Relaxed structures from a DFT study of P on Al's site at the intrinsic stacking fault on (111) in Al (Fm-3m)

They can include metastable forms, forms that only their symmetry keeps from distorting, and reference structures, such as a clean host or a free molecule. Many lattices were held, and may come from another functional. Learned potentials proposed many of the starting structures, and made any amorphous part.

A periodic cell with the fault and a point defect at one site (131 Al and 1 P atoms), relaxed in r2SCAN:
132
Lattice="8.4618 -4.8854 0 0 9.7708 0 0 0 25.3872" pbc="T T T"
Al 5.648 -3.253 2.284
Al 1.418 -0.811 2.284
Al 4.24 -0.812 2.284
Al 7.059 -0.811 2.284
Al 0.007 1.632 2.284
Al 2.828 1.632 2.284
Al 5.648 1.632 2.284
Al 1.417 4.077 2.284
Al 4.238 4.075 2.284
Al 7.057 4.074 2.284
Al 0.007 6.517 2.284
Al 2.828 6.517 2.284
Al 7.057 -4.068 4.59
Al 2.827 -1.626 4.59
Al 5.644 -1.624 4.588
Al 1.416 0.817 4.589
Al 4.237 0.818 4.59
Al 7.057 0.817 4.59
Al 0.005 3.26 4.59
Al 2.827 3.26 4.59
Al 5.649 3.262 4.588
Al 1.416 5.7 4.588
Al 4.237 5.703 4.59
Al 0.006 8.145 4.59
Al 4.232 -2.438 6.902
Al 7.05 -2.437 6.9
Al 0.008 0.005 6.898
Al 2.822 0.005 6.899
Al 5.642 0.005 6.902
Al 1.415 2.441 6.899
Al 4.239 2.448 6.901
Al 7.059 2.447 6.901
Al 0.004 4.884 6.901
Al 2.825 4.884 6.901
Al 5.649 4.89 6.901
Al 1.415 7.325 6.9
Al 5.638 -3.249 9.201
Al 8.452 -3.247 9.191
Al 4.228 -0.808 9.199
Al 7.047 -0.809 9.201
Al 2.836 1.637 9.196
Al 5.651 1.637 9.2
Al 1.414 4.067 9.198
Al 4.243 4.076 9.2
Al 7.061 4.077 9.197
Al 0.005 6.508 9.201
Al 2.823 6.508 9.2
Al 1.414 8.944 9.193
P 1.389 0.815 11.344
Al 7.061 -4.063 11.506
Al 2.817 -1.623 11.507
Al 5.64 -1.623 11.511
Al 4.228 0.824 11.507
Al 7.055 0.817 11.507
Al 2.828 3.248 11.507
Al 0.003 3.252 11.506
Al 5.654 3.264 11.511
Al 1.415 5.694 11.511
Al 4.234 5.702 11.507
Al 0.014 8.147 11.507
Al 5.64 -3.247 13.83
Al 1.417 -0.807 13.813
Al 4.224 -0.804 13.819
Al 7.048 -0.809 13.83
Al 0.011 1.628 13.813
Al 2.823 1.628 13.812
Al 5.656 1.639 13.831
Al 1.417 4.058 13.819
Al 4.248 4.076 13.831
Al 7.071 4.081 13.82
Al 0.009 6.505 13.83
Al 2.824 6.506 13.831
Al 7.061 -4.066 16.135
Al 2.826 -1.625 16.134
Al 5.645 -1.624 16.142
Al 1.418 0.817 16.132
Al 4.237 0.819 16.134
Al 7.059 0.817 16.141
Al 0.007 3.257 16.135
Al 2.829 3.257 16.134
Al 5.653 3.262 16.142
Al 1.418 5.698 16.142
Al 4.239 5.702 16.141
Al 0.011 8.145 16.135
Al 4.241 -2.44 18.443
Al 7.061 -2.44 18.438
Al 0.01 0.004 18.441
Al 2.829 0.003 18.441
Al 5.65 0.002 18.443
Al 1.419 2.445 18.441
Al 4.239 2.445 18.438
Al 7.06 2.446 18.443
Al 0.009 4.889 18.443
Al 2.829 4.889 18.443
Al 5.65 4.888 18.443
Al 1.419 7.332 18.438
Al 5.649 -3.253 20.752
Al 1.42 -0.811 20.751
Al 4.242 -0.812 20.75
Al 7.06 -0.809 20.752
Al 0.009 1.632 20.751
Al 2.83 1.632 20.751
Al 5.652 1.632 20.752
Al 1.42 4.077 20.75
Al 4.241 4.076 20.752
Al 7.059 4.074 20.75
Al 0.009 6.516 20.752
Al 2.831 6.516 20.751
Al 7.061 -4.068 23.058
Al 2.831 -1.625 23.058
Al 5.651 -1.625 23.058
Al 1.42 0.818 23.055
Al 4.241 0.817 23.059
Al 7.061 0.818 23.058
Al 0.01 3.261 23.058
Al 2.83 3.261 23.059
Al 5.651 3.261 23.058
Al 1.42 5.703 23.058
Al 4.24 5.703 23.058
Al 0.009 8.146 23.059
Al 4.24 -2.44 25.365
Al 7.059 -2.438 25.364
Al 0.008 0.004 25.365
Al 2.83 0.003 25.364
Al 5.651 0.003 25.365
Al 1.419 2.447 25.365
Al 4.241 2.447 25.363
Al 7.059 2.446 25.365
Al 0.008 4.89 25.365
Al 2.83 4.89 25.365
Al 5.649 4.889 25.365
Al 1.419 7.331 25.363

A periodic cell with the fault and a point defect at one site (131 Al and 1 P atoms), relaxed in r2SCAN:
132
Lattice="8.4618 -4.8854 0 0 9.7708 0 0 0 25.3872" pbc="T T T"
Al 4.232 -0.817 2.284
Al 7.05 -0.815 2.282
Al 0 1.625 2.284
Al 2.821 1.626 2.284
Al 5.642 1.625 2.284
Al 1.411 4.07 2.284
Al 4.231 4.07 2.284
Al 7.054 4.07 2.282
Al 0 6.512 2.285
Al 2.821 6.51 2.282
Al 5.642 6.512 2.285
Al 1.41 8.954 2.284
Al 7.056 -4.072 4.592
Al 5.638 -1.629 4.592
Al 8.457 -1.628 4.59
Al 1.415 0.814 4.589
Al 4.227 0.814 4.589
Al 7.048 0.813 4.592
Al 2.821 3.25 4.588
Al 5.646 3.257 4.59
Al 1.411 5.694 4.592
Al 4.231 5.694 4.592
Al 0.004 8.142 4.592
Al 2.821 8.136 4.593
Al 7.05 -2.443 6.899
Al 0.006 0 6.899
Al 2.821 -0.01 6.893
Al 5.636 0 6.899
Al 8.458 -0.003 6.9
Al 1.402 2.446 6.886
Al 4.239 2.445 6.887
Al 7.053 2.443 6.899
Al 2.821 4.878 6.896
Al 5.645 4.882 6.9
Al 1.412 7.322 6.899
Al 4.229 7.322 6.899
P 2.818 1.656 9.02
Al 1.41 -0.811 9.192
Al 4.232 -0.812 9.192
Al 7.054 -0.819 9.195
Al 0.005 1.619 9.192
Al 5.636 1.619 9.192
Al 1.415 4.068 9.19
Al 4.226 4.067 9.19
Al 7.05 4.066 9.195
Al 0 6.512 9.191
Al 2.821 6.51 9.194
Al 5.641 6.512 9.191
Al 2.82 -1.617 11.489
Al 5.649 -1.635 11.501
Al 1.418 0.814 11.487
Al 4.223 0.814 11.488
Al 7.057 0.804 11.501
Al 0.013 3.245 11.49
Al 2.82 3.241 11.487
Al 5.628 3.245 11.49
Al 8.454 3.251 11.501
Al 1.412 5.702 11.5
Al 4.228 5.702 11.5
Al 7.046 5.689 11.501
Al 1.41 -0.815 13.817
Al 4.23 -0.815 13.817
Al 7.056 -0.82 13.825
Al 0.001 1.624 13.817
Al 2.82 1.626 13.82
Al 5.638 1.624 13.817
Al 8.461 1.625 13.823
Al 1.412 4.067 13.817
Al 4.228 4.067 13.817
Al 7.045 4.065 13.825
Al 2.82 6.517 13.824
Al 5.64 6.511 13.823
Al 5.642 -1.63 16.139
Al 1.41 0.813 16.139
Al 4.23 0.813 16.139
Al 7.051 0.812 16.139
Al 0 3.255 16.136
Al 2.82 3.255 16.139
Al 5.639 3.255 16.136
Al 8.46 3.255 16.139
Al 1.41 5.699 16.138
Al 4.23 5.699 16.138
Al 7.05 5.697 16.139
Al 2.82 8.142 16.136
Al 7.049 -2.444 18.44
Al 2.82 -0.001 18.441
Al 5.642 -0.002 18.44
Al 8.46 0 18.441
Al 1.41 2.441 18.441
Al 4.23 2.441 18.441
Al 7.053 2.442 18.44
Al 2.82 4.886 18.44
Al 5.642 4.886 18.441
Al 8.46 4.883 18.44
Al 1.409 7.325 18.441
Al 4.231 7.325 18.441
Al 2.82 1.627 20.749
Al 4.232 -0.816 20.753
Al 7.052 -0.816 20.751
Al -0.001 1.626 20.753
Al 5.641 1.626 20.753
Al 1.411 4.07 20.753
Al 4.23 4.07 20.753
Al 7.051 4.07 20.751
Al 0 6.512 20.752
Al 2.82 6.513 20.751
Al 5.641 6.512 20.752
Al 1.409 8.955 20.753
Al 5.643 -1.631 23.057
Al 1.41 0.812 23.056
Al 4.232 0.812 23.056
Al 7.053 0.812 23.057
Al 0 3.256 23.056
Al 2.821 3.256 23.057
Al 5.642 3.256 23.056
Al 8.46 3.254 23.057
Al 1.41 5.7 23.057
Al 4.231 5.7 23.057
Al 7.05 5.697 23.057
Al 2.821 8.14 23.056
Al 4.232 -2.444 25.365
Al 7.052 -2.446 25.365
Al 2.821 -0.002 25.363
Al 5.643 -0.003 25.363
Al 1.411 2.441 25.363
Al 4.231 2.441 25.363
Al 7.051 2.44 25.365
Al 0.001 4.883 25.365
Al 2.821 4.886 25.364
Al 5.641 4.883 25.365
Al 8.46 4.882 25.363
Al 1.41 7.327 25.365

A periodic cell with the fault and a point defect at one site (131 Al and 1 P atoms), relaxed in r2SCAN:
132
Lattice="8.4618 -4.8854 0 0 9.7708 0 0 0 25.3872" pbc="T T T"
Al 4.228 -0.825 2.291
Al 7.054 -0.826 2.291
Al -0.001 1.614 2.282
Al 2.817 1.617 2.299
Al 5.641 1.622 2.291
Al 1.407 4.06 2.291
Al 4.233 4.061 2.291
Al 7.055 4.064 2.281
Al 0 6.507 2.299
Al 2.82 6.507 2.291
Al 5.644 6.503 2.3
Al 1.406 8.949 2.281
Al 5.635 -1.636 4.593
Al 1.405 0.802 4.596
Al 4.235 0.81 4.592
Al 7.053 0.799 4.593
Al 0 3.233 4.598
Al 2.827 3.249 4.593
Al 5.654 3.256 4.597
Al 1.408 5.684 4.593
Al 4.226 5.696 4.592
Al 7.056 5.688 4.596
Al 0 8.138 4.594
Al 2.808 8.141 4.597
Al 7.05 -2.456 6.89
Al 2.816 -0.004 6.891
Al 5.641 -0.008 6.889
Al 1.411 2.43 6.89
Al 4.234 2.437 6.891
Al 7.057 2.439 6.89
Al 0 4.875 6.891
Al 2.82 4.878 6.889
Al 5.645 4.881 6.891
Al 1.405 7.323 6.89
Al 4.227 7.323 6.891
P 0.003 9.768 6.982
Al 4.234 -0.824 9.182
Al 7.052 -0.817 9.181
Al 0 1.626 9.185
Al 2.813 1.618 9.183
Al 5.637 1.62 9.181
Al 1.409 4.069 9.181
Al 4.226 4.061 9.182
Al 7.046 4.062 9.186
Al 0 6.515 9.183
Al 2.824 6.505 9.181
Al 5.648 6.503 9.183
Al 1.414 8.947 9.186
Al 5.641 -1.638 11.493
Al 1.408 0.806 11.501
Al 4.229 0.808 11.493
Al 7.053 0.808 11.493
Al 2.82 3.248 11.493
Al 5.639 3.249 11.489
Al -0.001 3.251 11.489
Al 1.408 5.694 11.493
Al 4.232 5.693 11.493
Al 7.053 5.691 11.501
Al -0.001 8.138 11.501
Al 2.821 8.134 11.489
Al 4.231 -0.822 13.822
Al 7.05 -0.822 13.822
Al -0.001 1.62 13.829
Al 2.821 1.621 13.824
Al 5.64 1.62 13.822
Al 1.41 4.063 13.822
Al 4.23 4.063 13.822
Al 7.051 4.063 13.829
Al -0.001 6.505 13.823
Al 2.82 6.505 13.822
Al 5.64 6.506 13.824
Al 1.409 8.949 13.829
Al 5.64 -1.636 16.141
Al 1.41 0.806 16.142
Al 4.232 0.805 16.141
Al 7.05 0.804 16.141
Al 2.82 3.25 16.141
Al 5.639 3.247 16.14
Al -0.001 3.25 16.14
Al 1.411 5.69 16.141
Al 4.228 5.69 16.141
Al 7.05 5.691 16.142
Al -0.001 8.133 16.142
Al 2.822 8.133 16.14
Al 7.051 -2.452 18.444
Al 2.82 -0.01 18.444
Al 5.641 -0.009 18.446
Al 1.409 2.434 18.444
Al 4.23 2.433 18.445
Al 7.05 2.433 18.444
Al -0.001 4.876 18.445
Al 2.82 4.876 18.446
Al 5.64 4.875 18.444
Al 1.41 7.319 18.444
Al 4.23 7.319 18.445
Al -0.001 9.761 18.443
Al 4.232 -0.825 20.755
Al 7.051 -0.822 20.755
Al -0.001 1.62 20.755
Al 2.821 1.619 20.754
Al 5.639 1.618 20.755
Al 1.41 4.063 20.755
Al 4.229 4.06 20.755
Al 7.05 4.06 20.755
Al -0.001 6.502 20.754
Al 2.822 6.503 20.755
Al 5.639 6.505 20.754
Al 1.411 8.946 20.755
Al 5.641 -1.638 23.061
Al 1.409 0.804 23.061
Al 4.231 0.803 23.061
Al 7.05 0.804 23.061
Al -0.001 3.249 23.063
Al 2.82 3.248 23.061
Al 5.639 3.246 23.063
Al 1.411 5.689 23.061
Al 4.23 5.689 23.061
Al 7.051 5.689 23.061
Al -0.001 8.133 23.062
Al 2.822 8.131 23.063
Al 7.05 -2.453 25.37
Al 2.821 -0.009 25.369
Al 5.641 -0.01 25.373
Al 1.411 2.433 25.37
Al 4.231 2.433 25.368
Al 7.051 2.432 25.37
Al 0 4.875 25.367
Al 2.82 4.876 25.373
Al 5.64 4.876 25.37
Al 1.409 7.317 25.37
Al 4.23 7.319 25.368
Al -0.001 9.761 25.364

A periodic cell with the fault and a point defect at one site (131 Al and 1 P atoms), relaxed in r2SCAN:
132
Lattice="8.4618 -4.8854 0 0 9.7708 0 0 0 25.3872" pbc="T T T"
Al 5.642 -3.256 2.278
Al 1.414 -0.809 2.276
Al 4.229 -0.807 2.277
Al 7.053 -0.814 2.278
Al 0.005 1.629 2.278
P 2.819 1.636 2.288
Al 5.64 1.629 2.279
Al 1.413 4.069 2.278
Al 4.23 4.067 2.278
Al 7.052 4.072 2.278
Al 0.002 6.516 2.278
Al 2.822 6.515 2.278
Al 2.822 -1.615 4.569
Al 5.647 -1.627 4.572
Al 1.414 0.818 4.568
Al 4.23 0.818 4.569
Al 7.056 0.812 4.573
Al 0.011 3.253 4.571
Al 2.822 3.256 4.57
Al 5.633 3.253 4.571
Al 8.459 3.258 4.572
Al 1.414 5.706 4.572
Al 4.23 5.705 4.572
Al 7.05 5.698 4.572
Al 4.23 -2.439 6.878
Al 7.055 -2.44 6.878
Al 0.003 0.003 6.87
Al 2.822 0.007 6.883
Al 5.64 0.003 6.871
Al 1.416 2.442 6.883
Al 4.228 2.442 6.883
Al 7.051 2.446 6.878
Al 0.002 4.885 6.879
Al 2.822 4.885 6.871
Al 5.642 4.885 6.878
Al 1.414 7.332 6.878
Al 5.642 -3.255 9.18
Al 1.411 -0.812 9.181
Al 4.232 -0.812 9.181
Al 7.053 -0.812 9.184
Al 0 1.631 9.181
Al 2.822 1.631 9.186
Al 5.643 1.631 9.181
Al 1.411 4.074 9.182
Al 4.232 4.074 9.182
Al 7.052 4.073 9.184
Al 0.001 6.516 9.18
Al 2.822 6.517 9.184
Al 7.052 -4.07 11.499
Al 2.822 -1.629 11.497
Al 5.644 -1.627 11.499
Al 1.412 0.816 11.499
Al 4.232 0.816 11.499
Al 7.054 0.816 11.499
Al 0 3.26 11.497
Al 2.822 3.258 11.499
Al 5.644 3.26 11.497
Al 1.412 5.703 11.499
Al 4.232 5.703 11.499
Al 0 8.143 11.499
Al 5.643 -3.257 13.828
Al 1.412 -0.815 13.828
Al 4.233 -0.814 13.828
Al 7.053 -0.814 13.828
Al 0.002 1.628 13.828
Al 2.822 1.628 13.825
Al 5.643 1.628 13.828
Al 1.412 4.071 13.828
Al 4.233 4.071 13.828
Al 7.053 4.071 13.828
Al 0.002 6.514 13.828
Al 2.822 6.514 13.828
Al 2.822 -1.63 16.143
Al 5.644 -1.631 16.143
Al 1.411 0.813 16.143
Al 4.233 0.813 16.143
Al 7.055 0.813 16.143
Al 0.001 3.256 16.143
Al 2.822 3.257 16.143
Al 5.643 3.256 16.143
Al 1.411 5.701 16.144
Al 4.233 5.701 16.143
Al 7.051 5.698 16.144
Al 0 8.14 16.143
Al 4.233 -2.443 18.446
Al 7.053 -2.444 18.447
Al 2.822 -0.001 18.446
Al 5.644 -0.002 18.449
Al 1.412 2.442 18.446
Al 4.232 2.442 18.446
Al 7.053 2.441 18.447
Al 0.002 4.885 18.447
Al 2.822 4.886 18.448
Al 5.642 4.885 18.447
Al 1.411 7.328 18.447
Al 0 9.769 18.449
Al 5.643 -3.258 20.761
Al 1.412 -0.816 20.758
Al 4.232 -0.816 20.758
Al 7.053 -0.815 20.756
Al 0.001 1.628 20.758
Al 2.822 1.628 20.753
Al 5.643 1.628 20.758
Al 1.411 4.07 20.758
Al 4.233 4.07 20.758
Al 7.053 4.07 20.756
Al 0.002 6.513 20.761
Al 2.822 6.512 20.755
Al 7.055 -4.073 23.065
Al 2.822 -1.628 23.073
Al 5.642 -1.626 23.065
Al 1.416 0.816 23.059
Al 4.228 0.816 23.059
Al 7.05 0.812 23.065
Al 0.003 3.254 23.074
Al 2.822 3.25 23.061
Al 5.64 3.254 23.075
Al 1.414 5.696 23.065
Al 4.23 5.696 23.065
Al 0.002 8.144 23.065
Al 7.05 -2.44 25.369
Al 0.011 0.006 25.371
Al 2.821 0 25.37
Al 5.632 0.006 25.371
Al 8.459 0 25.369
Al 1.416 2.439 25.375
Al 4.227 2.438 25.377
Al 7.056 2.445 25.368
Al 2.822 4.872 25.372
Al 5.647 4.885 25.369
Al 1.412 7.322 25.368
Al 4.231 7.322 25.368

A periodic cell with the fault and a point defect at one site (131 Al and 1 P atoms), relaxed in r2SCAN:
132
Lattice="8.4618 -4.8854 0 0 9.7708 0 0 0 25.3872" pbc="T T T"
Al 4.234 -0.819 2.269
Al 7.053 -0.812 2.269
Al 0 1.624 2.264
Al 2.81 1.62 2.266
Al 5.637 1.626 2.269
Al 1.409 4.073 2.269
Al 4.229 4.066 2.269
Al 7.054 4.071 2.265
Al 0 6.524 2.267
Al 2.825 6.511 2.269
Al 5.651 6.506 2.267
Al 1.408 8.956 2.264
Al 5.643 -1.634 4.571
Al 1.407 0.81 4.576
Al 4.229 0.812 4.571
Al 7.054 0.815 4.571
Al 0.001 3.252 4.563
Al 2.82 3.252 4.571
Al 5.644 3.256 4.563
Al 1.409 5.7 4.571
Al 4.235 5.698 4.571
Al 7.057 5.695 4.576
Al 0.001 8.145 4.576
Al 2.819 8.141 4.563
Al 7.054 -2.445 6.882
Al 2.822 -0.003 6.882
Al 5.643 -0.002 6.88
Al 1.411 2.44 6.882
Al 4.232 2.44 6.885
Al 7.053 2.441 6.882
Al 0.001 4.884 6.885
Al 2.822 4.883 6.88
Al 5.643 4.883 6.882
Al 1.412 7.326 6.882
Al 4.233 7.325 6.885
Al 0.002 9.769 6.886
Al 4.232 -0.816 9.185
Al 7.053 -0.817 9.185
Al 0.001 1.626 9.186
Al 2.823 1.627 9.184
Al 5.643 1.626 9.185
Al 1.412 4.069 9.185
Al 4.232 4.069 9.185
Al 7.053 4.069 9.186
Al 0.001 6.511 9.184
Al 2.822 6.512 9.185
Al 5.642 6.512 9.184
Al 1.411 8.954 9.186
Al 5.641 -1.629 11.502
Al 1.411 0.813 11.502
Al 4.233 0.813 11.502
Al 7.052 0.811 11.502
Al 0.001 3.255 11.503
Al 2.822 3.256 11.502
Al 5.642 3.255 11.503
Al 1.411 5.697 11.502
Al 4.23 5.699 11.502
Al 7.052 5.698 11.502
Al 0.001 8.14 11.502
Al 2.821 8.141 11.503
Al 5.641 -3.257 13.829
Al 1.41 -0.815 13.829
Al 4.232 -0.815 13.83
Al 7.051 -0.813 13.83
Al 0 1.629 13.829
Al 2.82 1.628 13.829
Al 5.64 1.627 13.83
Al 1.41 4.072 13.83
Al 4.229 4.07 13.83
Al 7.051 4.071 13.829
Al 0 6.513 13.829
Al 2.822 6.513 13.83
Al 7.051 -4.071 16.146
Al 2.82 -1.628 16.148
Al 5.64 -1.628 16.146
Al 8.461 -1.627 16.148
Al 1.409 0.815 16.146
Al 4.23 0.815 16.146
Al 7.05 0.815 16.146
Al 2.819 3.258 16.146
Al 5.639 3.257 16.148
Al 8.461 3.258 16.146
Al 1.409 5.7 16.146
Al 4.23 5.7 16.146
Al 8.46 -4.885 18.445
Al 4.228 -2.442 18.447
Al 7.05 -2.442 18.45
Al 2.819 0.001 18.45
Al 8.46 0 18.447
Al 1.409 2.443 18.45
Al 4.23 2.444 18.447
Al 7.05 2.443 18.45
Al 5.64 4.886 18.45
Al 1.408 7.329 18.45
Al 5.64 0 18.452
Al 2.819 4.886 18.452
Al 8.46 -3.262 20.756
Al 4.226 -0.815 20.761
Al 7.051 -0.817 20.761
Al 2.816 1.627 20.769
Al 5.64 1.631 20.761
Al 8.46 1.63 20.768
Al 1.406 4.068 20.761
Al 4.232 4.071 20.761
Al 7.054 4.074 20.755
Al 2.817 6.517 20.761
Al 5.641 6.512 20.769
Al 1.404 8.959 20.756
Al 5.635 -1.629 23.063
Al 8.46 -1.642 23.066
Al 1.406 0.812 23.068
Al 4.233 0.817 23.063
Al 7.051 0.809 23.063
Al 2.823 3.257 23.063
Al 5.65 3.262 23.065
Al 8.46 3.259 23.066
Al 1.407 5.695 23.063
Al 4.226 5.702 23.063
Al 7.052 5.697 23.066
Al 2.808 8.148 23.066
Al 7.054 -2.45 25.36
Al 2.812 -0.001 25.359
Al 5.639 -0.003 25.359
Al 8.461 -0.001 25.359
Al 1.406 2.434 25.359
Al 4.231 2.442 25.359
Al 7.053 2.445 25.359
Al 2.818 4.883 25.359
Al 5.645 4.884 25.359
P 8.445 4.872 25.362
Al 1.406 7.332 25.36
Al 4.23 7.326 25.359
